Relaxed structures: amorphous Ge44As25S31

A learned potential made each cell by melting and quenching, and DFT then relaxed it at 0 K.

A cell of the glass, with its volume free (As24Ge43S30), relaxed in r2SCAN+rVV10:
97
Lattice="13.2053 0 0 0 13.2053 0 0 0 13.2053" pbc="T T T"
Ge 8.864 7.763 0.228
S 4.005 1.548 0.42
Ge 3.609 8.317 0.371
S 8.838 13.078 0.511
S 8.754 3.758 0.649
Ge 10.598 11.678 0.607
As 6.596 3.121 0.755
As 11.652 5.142 0.792
Ge 2.122 0.519 1.026
As 1.984 11.295 1.04
S 12.555 9.259 1.108
Ge 2.131 6.549 1.251
Ge 7.184 11.842 1.419
Ge 12.95 7.108 1.641
As 4.211 10.342 1.66
S 8.137 10.029 2.306
S 11.404 1.169 2.549
Ge 5.484 4.592 2.513
As 9.102 7.158 2.657
Ge 7.11 1.862 2.918
Ge 10.175 10.8 2.932
As 10.457 5.133 2.987
As 3.138 5.213 3.023
As 5.82 12.975 3.133
S 1.907 1.199 3.191
As 5.642 8.245 3.348
Ge 7.001 6.274 3.502
Ge 9.575 1.44 3.806
Ge 12.997 2.433 3.829
Ge 12.029 6.845 3.87
S 5.566 2.963 4.153
Ge 1.059 12.241 4.276
S 2.236 8.689 4.415
Ge 10.806 8.959 4.425
Ge 3.879 6.959 4.734
As 9.274 12.315 4.717
Ge 6.877 11.782 5.082
Ge 6.824 9.304 5.187
S 7.636 5.786 5.648
As 12.542 10.274 5.589
S 0.131 0.844 5.681
S 10.282 2.47 5.672
S 3 11.987 5.806
S 8.975 8.911 5.923
S 1.54 5.083 6.008
Ge 13.011 6.424 6.05
Ge 3.046 9.667 6.244
As 5.789 4.847 6.602
As 10.524 11.667 6.742
Ge 11.345 0.794 6.784
As 7.11 2.753 6.912
S 11.16 5.385 6.851
Ge 2.806 1.042 7.01
As 5.229 8.658 6.994
Ge 13.094 8.597 7.26
As 6.389 12.283 7.55
Ge 5.274 1.337 7.862
Ge 1.101 3.843 7.979
S 1.948 9.008 8.094
Ge 8.648 12.328 8.491
S 11.633 1.9 8.703
S 3.427 3.961 8.66
As 5.257 10.41 8.705
As 11.187 8.474 8.886
S 0.205 11.982 8.859
Ge 5.965 5.755 8.965
Ge 11.542 6.017 8.953
Ge 8.338 3.211 9.078
S 7.744 7.173 9.181
Ge 1.921 0.224 9.311
S 0.463 5.633 9.422
As 3.625 5.898 9.826
Ge 7.072 9.232 10.01
Ge 8.481 0.975 10.069
S 8.816 10.655 10.055
Ge 5.38 1.922 10.251
Ge 10.039 4.614 10.339
S 6.615 3.968 10.418
S 3.463 12.376 10.618
Ge 10.802 1.079 10.718
As 1.21 2.14 10.744
Ge 13.161 11.085 10.895
As 12.368 8.749 11.016
S 6.802 0.747 11.532
S 3.05 8.931 11.481
Ge 3.457 2.48 11.612
S 11.233 3.107 11.569
Ge 2.189 10.978 11.827
As 3.854 4.832 12.104
Ge 12.147 12.849 12.272
Ge 6.817 8.893 12.487
Ge 9.505 5.531 12.611
S 1.716 5.23 12.67
Ge 10.764 9.314 12.857
As 5.633 11.041 12.947
As 0.294 1.544 12.994
S 5.515 7.182 13.118

A cell of the glass, with its volume free (As26Ge45S32), relaxed in r2SCAN+rVV10:
103
Lattice="13.4869 0 0 0 13.4869 0 0 0 13.4869" pbc="T T T"
As 11.974 1.657 0.182
S 7.783 10.961 0.319
Ge 13.277 4.813 0.389
As 2.513 1.15 0.902
S 13.236 12.084 1.011
S 0.63 8.915 1.072
S 2.535 6.036 1.177
Ge 0.52 2.635 1.363
As 8.325 1.768 1.736
Ge 0.477 6.76 1.734
S 10.665 9.202 1.748
Ge 6.338 0.385 1.831
S 5.382 7.873 1.81
As 8.742 5.843 1.886
As 10.051 0.046 2.049
Ge 5.047 4.234 2.18
Ge 12.644 10.2 2.158
Ge 1.576 12.755 2.201
Ge 4.417 1.805 2.463
S 3.205 11.192 2.557
Ge 3.954 6.389 2.92
Ge 7.33 7.674 2.865
Ge 8.958 9.624 3.211
As 7.189 4.53 3.365
As 10.507 5.903 3.555
Ge 8.813 12.077 3.557
S 6.575 12.403 3.585
As 13.411 3.179 3.715
Ge 10.589 3.425 3.857
S 0.145 6.705 3.916
Ge 8.292 2.411 4.122
Ge 2.114 7.854 4.272
As 12.409 1.058 4.422
As 13.05 11.002 4.539
As 0.877 13.075 4.506
Ge 3.186 10.909 4.827
Ge 3.882 1.604 4.87
Ge 2.088 3.261 5.048
As 6.756 6.444 4.972
Ge 3.824 5.144 5.272
S 9.616 8.964 5.302
S 4.908 9.447 5.281
Ge 9.143 6.729 5.405
As 1.238 9.696 5.717
S 9.622 12.529 5.679
Ge 7.142 0.962 6.02
As 5.609 2.905 6.123
Ge 3.735 12.907 6.115
Ge 6.876 10.769 6.188
Ge 10.922 3.559 6.308
S 2.589 6.827 6.348
Ge 11.22 11.038 6.438
As 12.607 1.725 6.839
S 12.002 5.427 7.037
Ge 4.649 7.926 7.181
As 1.065 3.217 7.299
S 5.64 12.545 7.337
S 9.029 3.466 7.549
Ge 10.139 6.503 7.657
Ge 12.85 12.795 7.739
S 7.348 9.127 7.93
As 1.914 12.741 7.891
As 8.661 1.268 8.044
As 4.785 2.352 8.434
As 10.653 8.784 8.541
Ge 2.361 1.537 8.566
Ge 1.313 10.393 8.679
S 12.818 8.196 8.857
S 3.418 9.226 8.862
As 3.807 4.546 8.988
Ge 6.909 1.833 9.729
S 11.314 2.097 9.89
As 9.524 5.471 9.879
S 8.18 11.907 9.937
S 13.216 5.035 10.03
As 5.622 5.96 9.988
Ge 7.053 9.993 9.955
As 12.347 12.289 10.247
Ge 7.385 4.214 10.459
Ge 4.654 10.308 10.48
S 4.1 12.447 10.587
S 1.692 1.768 10.747
Ge 9.885 7.801 10.694
Ge 11.367 4.111 10.842
Ge 13.272 8.687 11.047
Ge 2.827 3.797 11.138
As 0.793 10.961 11.127
Ge 12.748 1.049 11.286
S 7.861 8.421 11.404
Ge 7.254 13.438 11.415
S 1.641 7.492 11.535
Ge 0.995 5.368 11.826
S 4.863 6.286 12.072
S 9.195 0.653 12.27
S 4.457 2.736 12.289
S 11.479 8.037 12.267
S 4.012 9.61 12.457
S 7.703 4.194 12.673
Ge 3.685 11.89 12.889
Ge 5.568 4.478 13.248
As 11.061 3.928 13.307
Ge 9.835 12.128 13.347
Ge 6.114 12.377 13.385

A cell of the glass, with its volume free (As24Ge43S30), relaxed in r2SCAN+rVV10:
97
Lattice="13.1116 0 0 0 13.1116 0 0 0 13.1116" pbc="T T T"
Ge 5.608 0.207 0.061
Ge 0.136 6.174 0.196
As 2.343 7.469 0.27
As 7.895 12.58 0.556
Ge 10.512 4.88 0.765
S 4.876 2.148 0.945
As 1.042 4.004 1.238
S 8.754 7.175 1.414
As 8.461 3.608 1.501
As 11.429 0.769 1.585
S 5.925 9.725 1.745
S 0.517 10.581 1.765
Ge 8.98 1.229 1.903
Ge 11.925 3.2 1.933
Ge 2.812 10.71 2.022
S 10.286 10.162 2.273
S 5.564 6.189 2.426
Ge 3.283 6.746 2.443
S 12.442 7.091 2.376
Ge 7.03 7.988 2.603
Ge 7.126 11.456 2.656
Ge 6.149 3.787 2.944
Ge 10.295 7.96 2.888
Ge 0.6 8.848 3.185
Ge 1.963 1.825 3.384
Ge 1.975 4.825 3.497
As 3.015 8.858 3.642
Ge 3.032 12.619 3.613
S 5.336 12.897 3.604
As 12.253 12.955 3.709
S 8.508 1.213 4.147
S 3.634 3.364 4.105
S 11.446 3.664 4.138
Ge 10.45 11.3 4.209
S 7.578 8.529 4.69
Ge 8.261 12.178 4.96
Ge 11.894 1.766 5.24
S 7.14 4.169 5.183
Ge 9.618 7.569 5.34
S 1.097 1.987 5.593
Ge 12.971 8.801 5.575
S 2.035 11.833 5.639
S 5.074 10.027 5.694
Ge 1.195 5.51 5.898
As 5.548 5.707 5.898
S 10.887 9.763 5.916
Ge 5.831 12.244 5.891
S 12.342 6.668 6.02
Ge 5.823 2.186 6.079
S 2.803 7.066 6.331
Ge 3.376 10.55 7.021
Ge 9.229 0.179 7.255
Ge 1.675 8.762 7.29
Ge 1.406 0.37 7.355
As 10.137 4.015 7.538
As 11.213 1.746 7.619
Ge 5.077 4.008 7.648
As 7.244 6.439 7.55
S 7.356 1.508 7.8
As 0.954 4.1 7.945
S 7.659 9.74 8.011
S 3.562 0.886 8.176
As 5.898 8.359 8.367
Ge 9.557 7.737 8.87
Ge 8.351 3.19 8.989
Ge 3.135 4.536 8.988
Ge 3.949 11.922 9.03
As 11.772 11.52 9.205
Ge 6.863 11.567 9.201
As 6.636 4.866 9.381
S 9.106 12.284 9.351
As 10.734 5.374 9.532
Ge 0.679 7.977 9.458
S 3.366 6.802 9.575
As 1.273 11.389 9.643
Ge 0.058 5.507 9.687
As 11.557 9.103 9.691
S 0.389 1.72 10.196
Ge 6.683 8.179 10.707
S 5.664 0.937 11.025
Ge 4.137 10.246 11.048
S 8.802 7.702 11.072
As 9.012 2.187 11.17
As 1.385 9.513 11.298
S 6.558 10.441 11.327
As 3.145 3.812 11.383
Ge 0.642 12.974 11.4
Ge 0.314 3.64 11.586
Ge 10.811 3.848 11.575
Ge 3.634 6.221 11.748
As 11.511 11.935 11.688
Ge 5.464 3.009 11.983
As 12.105 9.528 12.092
As 7.83 4.045 12.269
S 5.706 6.976 12.332
Ge 3.668 11.734 13.027
S 2.057 0.248 13.074

A cell of the glass, with its volume free (As26Ge45S32), relaxed in r2SCAN+rVV10:
103
Lattice="13.4951 0 0 0 13.4951 0 0 0 13.4951" pbc="T T T"
S 0.692 6.352 0.035
As 9.739 7.11 0.148
Ge 7.427 9.622 0.312
Ge 5.438 0.355 0.648
Ge 5.037 10.003 0.685
As 6.661 5.556 0.769
As 9.477 10.896 0.982
Ge 12.526 12.971 1.014
Ge 1.898 4.82 1.135
As 10.812 5.089 1.092
As 11.078 8.968 1.089
Ge 1.17 1.063 1.279
Ge 8.593 4.04 1.362
As 7.831 7.509 1.608
As 0.238 3.264 2.051
S 10.943 0.571 2.425
S 3.229 5.763 2.713
S 12.982 11.394 2.709
S 4.513 9.431 2.765
S 6.062 12.916 2.946
As 2.993 1.183 2.965
S 6.038 2.934 3.076
As 9.397 10.614 3.444
Ge 10.967 5.614 3.513
S 13.041 6.514 3.527
As 2.445 12.328 3.532
Ge 8.369 3.123 3.655
Ge 11.246 12.291 3.751
Ge 4.66 11.355 3.944
Ge 5.792 5.146 4.009
As 1.305 2.634 4.169
S 11.157 3.445 4.275
Ge 7.863 12.323 4.266
Ge 8.882 6.949 4.379
Ge 2.51 4.772 4.66
Ge 4.909 1.833 4.918
Ge 8.492 1.117 5.125
S 8 4.818 5.182
S 6.693 8.723 5.547
S 12.893 9.432 5.587
S 4.417 4.074 5.738
Ge 13.137 7.185 5.66
Ge 6.364 10.983 5.769
As 3.263 8.794 5.853
Ge 1.837 12.363 5.899
As 0.042 0.478 6.242
As 11.556 12.483 6.233
Ge 1.96 6.72 6.267
S 6.809 1.605 6.54
S 9.887 7.794 6.505
Ge 11.27 3.576 6.567
Ge 1.302 10.08 6.569
Ge 10.351 1.093 6.722
S 0.079 3.921 6.863
Ge 11.345 6.103 7.015
As 3.62 13.349 7.231
Ge 6.335 8.097 7.728
Ge 5.086 11.471 7.798
S 5.813 5.953 8.118
S 8.805 10.754 8.106
As 4.14 9.202 8.186
Ge 8.706 8.579 8.328
S 2.096 6.336 8.515
S 9.335 0.517 8.68
As 0.125 0.599 8.737
S 8.863 4.014 8.661
Ge 0.828 2.989 8.807
Ge 7.46 2.074 8.903
Ge 0.846 9.95 8.978
S 12.276 10.806 9.146
As 3.317 3.171 9.252
Ge 11.832 6.829 9.308
Ge 2.378 13.242 9.337
S 5.966 12.329 9.619
Ge 0.69 7.643 9.823
S 9.928 7.813 10.057
Ge 11.177 1.183 10.247
Ge 8.06 11.45 10.284
Ge 5.379 6.201 10.357
As 2.491 11.064 10.411
As 3.651 1.285 10.77
Ge 0.406 4.447 10.768
Ge 9.399 4.478 10.771
Ge 3.059 5.091 10.945
S 11.64 5.225 10.927
As 5.194 8.596 10.973
Ge 12.35 11.34 11.323
As 7.549 9.057 11.431
S 10.802 12.887 11.679
S 6.47 3.097 11.824
Ge 7.208 5.281 11.818
S 9.969 2.523 11.941
S 0.071 2.599 12.078
Ge 1.965 7.763 12.208
As 1.077 11.845 12.225
As 12.248 9.125 12.433
Ge 2.149 1.913 12.643
S 3.384 3.888 13.108
As 4.33 7.843 13.12
Ge 8.059 2.253 13.164
S 7.635 0.085 13.334
S 4.264 11.945 13.432
As 0.911 9.675 13.47

A cell of the glass, with its volume free (As24Ge43S30), relaxed in r2SCAN+rVV10:
97
Lattice="13.3119 0 0 0 13.3119 0 0 0 13.3119" pbc="T T T"
Ge 3.943 11.902 0.052
As 0.899 5.445 0.192
As 1.932 1.676 0.334
As 11.011 13.245 0.634
As 2.843 3.94 0.819
S 7.371 9.833 0.814
As 4.203 0.89 0.919
S 4.748 7.087 0.873
S 8.208 6.613 1.046
Ge 11.101 2.353 1.117
As 8.524 3.165 1.087
Ge 6.407 4.896 1.391
Ge 13.113 12.318 1.549
As 7.704 13.044 1.928
S 11.162 6.447 2.246
Ge 4.539 10.578 2.162
Ge 0.07 6.024 2.434
Ge 8.209 8.47 2.481
Ge 4.504 8.19 2.883
As 10.059 12.724 2.882
Ge 11.717 10.766 2.954
As 7.807 1.854 3.06
As 0.764 0.58 3.184
Ge 10.653 8.487 3.175
S 2.518 11.135 3.218
As 12.169 2.135 3.353
Ge 6.282 11.809 3.511
Ge 5.372 2.669 3.605
S 6.133 4.905 3.624
As 1.095 7.761 3.783
S 6.533 8.116 3.902
Ge 0.164 4.133 3.963
S 2.368 3.851 4.428
Ge 3.201 6.463 4.598
S 8.086 10.976 4.632
S 5.036 13.051 4.886
Ge 10.305 1.349 4.996
S 12.564 10.649 5.041
As 8.959 6.463 5.199
Ge 3.316 11.617 5.228
Ge 0.033 12.744 5.244
Ge 12.824 7.039 5.519
As 10.672 8.21 5.637
S 12.531 4.828 5.876
Ge 5.889 2.661 6.142
S 4.051 9.826 6.313
S 11.874 0.506 6.48
S 1.856 12.707 6.529
Ge 1.988 2.83 6.608
As 9.312 4.478 6.575
Ge 7.399 10.4 6.718
Ge 7.677 7.824 6.835
S 7.477 1.158 6.922
S 4.029 1.925 7.139
S 5.898 6.562 7.31
Ge 2.753 7.044 7.349
Ge 6.918 4.525 7.453
S 0.422 7.802 7.501
Ge 5.3 11.43 7.631
S 9.19 11.106 7.886
S 2.562 4.806 8.048
Ge 10.321 5.597 8.484
S 9.194 7.574 8.702
Ge 7.168 0.833 9.132
Ge 12.642 6.42 9.062
S 3.417 7.737 9.637
Ge 7.901 11.846 9.575
S 11.693 2.235 9.65
S 6.706 4.389 9.714
As 2.4 11.361 9.689
S 11.697 10.134 9.805
As 6.027 10.27 9.804
Ge 1.172 4.976 9.854
As 4.835 0.91 10.047
Ge 10.25 3.863 10.25
Ge 8.097 2.73 10.401
Ge 12.847 8.392 10.514
Ge 1.885 9.167 10.63
Ge 0.191 2.906 10.793
Ge 4.533 11.864 10.899
Ge 9.058 7.483 11.089
As 0.661 12.48 11.053
As 1.973 1.294 11.174
S 6.72 7.401 11.203
Ge 9.964 9.918 11.284
Ge 2.81 6.118 11.402
S 9.15 12.015 11.421
S 10.945 5.036 12.047
Ge 5.264 1.967 12.259
As 4.511 4.347 12.294
As 7.715 1.675 12.59
Ge 12.556 3.705 12.931
As 12.637 8.184 12.972
As 1.678 9.092 13.131
Ge 1.478 11.542 13.199
Ge 6.645 7.871 13.302
S 11.12 9.825 13.299

A cell of the glass, with its volume free (As26Ge45S32), relaxed in r2SCAN+rVV10:
103
Lattice="13.4461 0 0 0 13.4461 0 0 0 13.4461" pbc="T T T"
Ge 5.669 3.075 0.1
Ge 4.975 12.043 0.485
As 11.004 0.999 0.653
Ge 11.054 4.911 0.652
As 7.465 1.257 0.847
As 0.799 2.942 0.77
Ge 1.237 5.367 0.839
S 7.881 7.325 1.011
Ge 2.013 0.422 1.078
Ge 3.832 6.128 1.17
S 2.945 11.572 1.374
S 12.61 10.859 1.516
S 12.698 6.121 1.668
Ge 9.035 9.283 1.688
S 3.714 1.842 1.989
S 5.337 4.611 1.978
As 6.695 12.731 2.109
Ge 9.409 2.02 2.246
S 9.674 4.244 2.358
Ge 11.985 12.845 2.391
S 1.181 8.478 2.942
As 13.376 2.744 3.072
Ge 4.794 7.461 3.137
As 0.616 0.351 3.234
Ge 5.023 0.648 3.296
S 10.767 8.162 3.306
Ge 12.633 9.523 3.345
Ge 7.086 6.249 3.436
As 9.862 12.276 3.524
S 4.649 9.845 3.689
Ge 2.469 11.013 3.698
S 6.399 2.267 4.174
As 1.963 3.711 4.16
As 9.984 1.132 4.517
S 3.669 6.545 4.911
S 7.614 8.415 4.859
As 3.584 13.101 4.943
Ge 1.88 7.833 5.022
S 12.922 10.723 5.2
Ge 9.618 7.367 5.302
Ge 7.758 0.983 5.54
Ge 8.987 4.79 5.503
Ge 2.019 1.575 5.628
Ge 10.677 10.995 5.623
As 7.136 12.027 5.697
S 6.677 5.368 5.832
S 0.132 6.788 5.832
As 11.761 3.839 6.115
Ge 0.635 4.583 6.062
Ge 4.702 9.745 6.061
Ge 5.538 3.383 6.292
S 2.429 9.551 6.374
As 4.935 12.165 6.768
Ge 6.396 7.919 6.927
As 13.355 0.402 6.959
Ge 10.482 8.902 7.066
As 10.19 12.799 7.197
S 7.341 2.192 7.363
Ge 10.257 5.314 7.723
As 3.191 2.055 7.916
As 11.841 2.206 7.898
As 8.078 11.931 8.004
As 8.277 9.47 8.072
Ge 1.614 3.931 8.243
Ge 11.996 7.145 8.381
Ge 12.097 12.455 8.63
Ge 1.536 0.435 8.79
S 2.748 5.764 8.902
As 0.001 10.428 9.088
As 2.276 11.567 9.074
S 6.085 4.36 9.473
S 9.877 4.043 9.626
As 13.113 3.455 9.65
S 4.78 9.239 9.9
Ge 4.787 2.339 10.06
Ge 7.968 2.833 10.104
S 11.545 0.277 10.417
Ge 8.475 9.252 10.514
S 11.618 7.457 10.615
Ge 0.246 1.245 10.718
As 8.63 6.793 10.66
Ge 0.489 7.895 10.72
S 6.173 12.617 10.707
Ge 6.334 10.379 11.019
Ge 2.903 5.308 11.091
S 3.039 3.103 11.419
Ge 6.56 5.635 11.377
Ge 12.861 10.887 11.516
As 2.598 11.76 11.517
Ge 10.356 10.314 11.786
As 4.427 13.393 11.929
S 0.84 5.697 11.993
Ge 3.576 9.158 11.98
Ge 9.136 0.395 12.347
Ge 4.503 6.717 12.307
S 7.738 4.068 12.553
S 0.436 9.181 12.618
Ge 0.594 12.954 12.558
As 12.118 2.905 12.984
Ge 9.526 6.694 12.979
S 9.073 11.664 13.133
S 5.662 9.979 13.217
S 10.657 8.687 13.443
